Relaxed structures: Re(0001) on HfN(110) (rock salt structure)

The metal film is strained to fit the substrate, and the learned potential PET-MAD placed it. DFT then relaxed the substrate's upper half and the film's two nearest planes, with the rest of the film rigid.

The strained film alone (56 Re atoms), relaxed in r2SCAN+rVV10:
56
Lattice="0 4.515 0 -19.1557 0 0 0 0 28.1437" pbc="T T F"
Re -18.249 0.068 15.564
Re -15.513 0.071 15.563
Re -12.776 0.071 15.56
Re -10.039 0.07 15.563
Re -7.303 0.068 15.564
Re -4.568 0.065 15.565
Re -1.829 0.065 15.564
Re -16.88 2.33 15.925
Re -14.144 2.332 15.925
Re -11.409 2.332 15.925
Re -8.673 2.329 15.925
Re -5.936 2.326 15.925
Re -3.198 2.325 15.925
Re -0.462 2.326 15.925
Re -16.88 0.019 17.81
Re -14.145 0.019 17.809
Re -11.409 0.019 17.808
Re -8.673 0.019 17.811
Re -5.936 0.02 17.811
Re -3.199 0.02 17.809
Re -0.462 0.02 17.81
Re -18.25 2.313 18.217
Re -15.513 2.313 18.218
Re -12.777 2.313 18.219
Re -10.04 2.313 18.218
Re -7.304 2.313 18.217
Re -4.567 2.313 18.217
Re -1.83 2.313 18.217
Re -16.882 1.526 20.359
Re -14.145 1.526 20.359
Re -11.409 1.526 20.359
Re -8.672 1.526 20.359
Re -5.936 1.526 20.359
Re -3.199 1.526 20.359
Re -0.462 1.526 20.359
Re -18.25 3.784 20.359
Re -15.513 3.784 20.359
Re -12.777 3.784 20.359
Re -10.04 3.784 20.359
Re -7.304 3.784 20.359
Re -4.567 3.784 20.359
Re -1.831 3.784 20.359
Re -16.882 0.021 22.584
Re -14.145 0.021 22.584
Re -11.409 0.021 22.584
Re -8.672 0.021 22.584
Re -5.936 0.021 22.584
Re -3.199 0.021 22.584
Re -0.462 0.021 22.584
Re -18.25 2.279 22.584
Re -15.513 2.279 22.584
Re -12.777 2.279 22.584
Re -10.04 2.279 22.584
Re -7.304 2.279 22.584
Re -4.567 2.279 22.584
Re -1.831 2.279 22.584

The substrate's slab alone (36 Hf and 36 N atoms), relaxed in r2SCAN+rVV10:
72
Lattice="0 4.515 0 -19.1557 0 0 0 0 28.1437" pbc="T T F"
Hf -15.965 0.004 5.5
Hf -12.772 0.004 5.5
Hf -9.579 0.004 5.5
Hf -6.387 0.004 5.5
Hf -3.194 0.004 5.5
Hf -0.002 0.004 5.5
N -15.965 2.262 5.567
N -12.772 2.262 5.567
N -9.579 2.262 5.567
N -6.387 2.262 5.567
N -3.194 2.262 5.567
N -0.002 2.262 5.567
N -17.561 0.005 7.036
N -14.368 0.005 7.036
N -11.175 0.005 7.036
N -7.983 0.005 7.036
N -4.79 0.005 7.036
N -1.597 0.005 7.036
Hf -17.561 2.262 6.962
Hf -14.369 2.262 6.962
Hf -11.176 2.262 6.962
Hf -7.983 2.262 6.962
Hf -4.791 2.262 6.962
Hf -1.598 2.262 6.962
Hf -15.963 0 8.647
Hf -12.771 0 8.647
Hf -9.578 0 8.647
Hf -6.385 0 8.647
Hf -3.193 0 8.647
Hf 0 0 8.647
N -15.963 2.257 8.647
N -12.771 2.257 8.647
N -9.578 2.257 8.647
N -6.385 2.257 8.647
N -3.193 2.257 8.647
N 0 2.257 8.647
N -17.559 0.001 10.251
N -14.367 0.001 10.251
N -11.174 0.001 10.251
N -7.981 0.001 10.251
N -4.789 0.001 10.251
N -1.596 0.001 10.251
Hf -17.559 2.258 10.283
Hf -14.366 2.258 10.283
Hf -11.174 2.258 10.283
Hf -7.981 2.258 10.283
Hf -4.788 2.258 10.283
Hf -1.596 2.258 10.283
N -15.963 2.256 11.881
N -12.77 2.256 11.881
N -9.577 2.256 11.881
N -6.385 2.256 11.881
N -3.192 2.256 11.881
N 0.001 2.256 11.881
Hf -15.962 4.513 11.948
Hf -12.77 4.513 11.948
Hf -9.577 4.513 11.948
Hf -6.385 4.513 11.948
Hf -3.192 4.513 11.948
Hf 0.001 4.513 11.948
N -17.559 0 13.346
N -14.366 0 13.346
N -11.174 0 13.346
N -7.981 0 13.346
N -4.788 0 13.346
N -1.596 0 13.346
Hf -17.559 2.255 13.413
Hf -14.366 2.255 13.413
Hf -11.174 2.255 13.413
Hf -7.981 2.255 13.413
Hf -4.788 2.255 13.413
Hf -1.596 2.255 13.413

The strained film alone (56 Re atoms), relaxed in r2SCAN+rVV10:
56
Lattice="0 4.515 0 -19.1557 0 0 0 0 28.1437" pbc="T T F"
Re -17.912 0.946 15.444
Re -15.176 0.946 15.444
Re -12.439 0.946 15.444
Re -9.702 0.946 15.444
Re -6.966 0.946 15.444
Re -4.229 0.946 15.444
Re -1.493 0.946 15.444
Re -16.544 3.203 15.444
Re -13.807 3.203 15.444
Re -11.071 3.203 15.444
Re -8.334 3.203 15.444
Re -5.598 3.203 15.444
Re -2.861 3.203 15.444
Re -0.125 3.203 15.444
Re -16.544 1.683 17.593
Re -13.808 1.683 17.593
Re -11.071 1.683 17.593
Re -8.335 1.683 17.593
Re -5.598 1.683 17.593
Re -2.862 1.683 17.593
Re -0.125 1.683 17.593
Re -17.913 3.941 17.593
Re -15.176 3.941 17.593
Re -12.44 3.941 17.593
Re -9.703 3.941 17.593
Re -6.967 3.941 17.593
Re -4.23 3.941 17.593
Re -1.493 3.941 17.593
Re -17.912 0.95 19.93
Re -15.175 0.95 19.93
Re -12.439 0.95 19.93
Re -9.702 0.95 19.93
Re -6.966 0.95 19.93
Re -4.229 0.95 19.93
Re -1.493 0.95 19.93
Re -16.544 3.207 19.93
Re -13.807 3.207 19.93
Re -11.071 3.207 19.93
Re -8.334 3.207 19.93
Re -5.598 3.207 19.93
Re -2.861 3.207 19.93
Re -0.125 3.207 19.93
Re -16.544 1.702 22.155
Re -13.807 1.702 22.155
Re -11.071 1.702 22.155
Re -8.334 1.702 22.155
Re -5.598 1.702 22.155
Re -2.861 1.702 22.155
Re -0.124 1.702 22.155
Re -17.912 3.959 22.155
Re -15.175 3.959 22.155
Re -12.439 3.959 22.155
Re -9.702 3.959 22.155
Re -6.966 3.959 22.155
Re -4.229 3.959 22.155
Re -1.493 3.959 22.155
